Relaxed surfaces of Lu5Cu2Pd2 (I4/mmm)

Miller indices refer to the conventional cell with roughly a = 3.4 Å, c = 31.6 Å. A slab's termination, or an adsorbate's site, needn't be the most stable one. Unless it was free, the lattice is the bulk crystal's, which may come from another functional.

A (001) slab (2 Cu, 5 Lu and 2 Pd atoms), relaxed in r2SCAN:
9
Lattice="3.3983 0 0 0 3.3983 0 0 0 28.7234" pbc="T T F"
Lu 0 0 7.655
Pd 1.699 1.699 9.172
Lu 0 0 11.009
Cu 1.699 1.699 12.711
Lu 0 0 14.362
Cu 1.699 1.699 16.012
Lu 0 0 17.714
Pd 1.699 1.699 19.551
Lu 0 0 21.069

A (109) slab (10 Cu, 25 Lu and 10 Pd atoms), relaxed in r2SCAN:
45
Lattice="3.3983 0 0 -1.6991 22.2827 0 0 0 25.76" pbc="T T F"
Lu 0 4.768 7.571
Lu 0 0.09 7.81
Pd 1.699 2.501 7.995
Lu 1.699 17.603 7.996
Lu 1.699 8.196 8.116
Lu 1.699 12.931 8.071
Cu 0 19.985 8.203
Pd 0 10.565 8.365
Cu 0 15.274 8.37
Pd 1.699 0.11 10.1
Lu 0 2.575 10.176
Cu 0 17.623 10.234
Cu 0 12.968 10.381
Lu 1.699 20.002 10.386
Lu 1.699 5.709 10.482
Pd 0 8.141 10.465
Lu 1.699 15.323 10.53
Lu 1.699 10.583 10.566
Lu 0 0.222 12.549
Pd 0 5.704 12.843
Lu 1.699 8.132 12.909
Cu 0 10.532 12.891
Lu 1.699 12.954 12.88
Cu 0 15.376 12.869
Lu 1.699 17.776 12.851
Pd 0 20.204 12.917
Lu 1.699 3.403 13.211
Lu 1.699 10.584 15.23
Lu 1.699 15.325 15.194
Pd 0 17.767 15.295
Lu 1.699 20.198 15.278
Lu 1.699 5.905 15.374
Cu 0 12.94 15.379
Cu 0 8.284 15.526
Lu 1.699 1.05 15.584
Pd 0 3.516 15.66
Cu 0 10.634 17.39
Pd 0 15.342 17.395
Cu 0 5.923 17.557
Lu 1.699 17.711 17.644
Lu 1.699 12.977 17.689
Pd 0 1.124 17.765
Lu 1.699 8.305 17.764
Lu 1.699 3.535 17.95
Lu 0 21.14 18.189

A (110) slab (10 Cu, 25 Lu and 10 Pd atoms), relaxed in r2SCAN:
45
Lattice="4.8059 0 0 -2.4029 16.2069 0 0 0 24.8518" pbc="T T F"
Lu 0 3.389 7.594
Lu 2.403 12.818 7.594
Lu 0 0 7.68
Lu 0 6.738 7.658
Lu 2.403 9.469 7.658
Pd 2.403 5.093 7.808
Pd 0 11.113 7.808
Cu 2.403 1.666 7.892
Cu 0 14.54 7.892
Cu 0 1.687 9.926
Pd 0 5.062 9.95
Pd 2.403 11.145 9.95
Cu 2.403 14.52 9.926
Lu 2.403 3.391 10.04
Lu 2.403 6.805 9.996
Lu 0 9.402 9.996
Lu 0 12.816 10.04
Lu 2.403 0 10.09
Lu 0 0 12.426
Cu 2.403 1.684 12.426
Lu 0 3.352 12.426
Pd 2.403 5.088 12.426
Lu 0 6.723 12.426
Lu 2.403 9.483 12.426
Pd 0 11.119 12.426
Lu 2.403 12.854 12.426
Cu 0 14.523 12.426
Lu 2.403 0 14.761
Lu 2.403 3.391 14.812
Lu 0 12.816 14.812
Cu 0 1.687 14.926
Pd 0 5.062 14.902
Lu 2.403 6.805 14.855
Lu 0 9.402 14.855
Pd 2.403 11.145 14.902
Cu 2.403 14.52 14.926
Cu 2.403 1.666 16.96
Pd 2.403 5.093 17.044
Pd 0 11.113 17.044
Cu 0 14.54 16.96
Lu 0 0 17.172
Lu 0 6.738 17.194
Lu 2.403 9.469 17.194
Lu 0 3.389 17.258
Lu 2.403 12.818 17.258

A (112) slab (10 Cu, 25 Lu and 10 Pd atoms), relaxed in r2SCAN:
45
Lattice="4.8059 0 0 0 16.3841 0 0 0 26.7254" pbc="T T F"
Lu 0 9.156 7.568
Pd 2.403 10.646 8.041
Lu 0 12.398 8.084
Cu 2.403 14.026 8.636
Lu 0 15.704 8.674
Cu 2.403 0.922 9.137
Lu 0 2.672 9.106
Pd 2.403 4.315 9.566
Lu 0 6.003 9.558
Lu 2.403 8.618 9.966
Pd 0 10.312 10.102
Lu 2.403 11.984 10.506
Cu 0 13.691 10.656
Lu 2.403 15.332 11.06
Cu 0 0.643 11.165
Lu 2.403 2.301 11.524
Pd 0 4.007 11.665
Lu 2.403 5.64 11.984
Lu 0 8.285 12.316
Pd 2.403 9.913 12.582
Lu 0 11.631 12.851
Cu 2.403 13.308 13.107
Lu 0 14.974 13.363
Cu 2.403 0.257 13.619
Lu 0 1.933 13.874
Pd 2.403 3.651 14.144
Lu 0 5.279 14.409
Lu 2.403 7.924 14.741
Pd 0 9.558 15.061
Lu 2.403 11.264 15.202
Cu 0 12.922 15.561
Lu 2.403 14.617 15.666
Cu 0 16.258 16.069
Lu 2.403 1.581 16.219
Pd 0 3.253 16.623
Lu 2.403 4.947 16.76
Lu 0 7.561 17.167
Pd 2.403 9.249 17.16
Lu 0 10.892 17.62
Cu 2.403 12.643 17.588
Lu 0 14.245 18.051
Cu 2.403 15.923 18.089
Lu 0 1.167 18.642
Pd 2.403 2.918 18.684
Lu 0 4.409 19.157
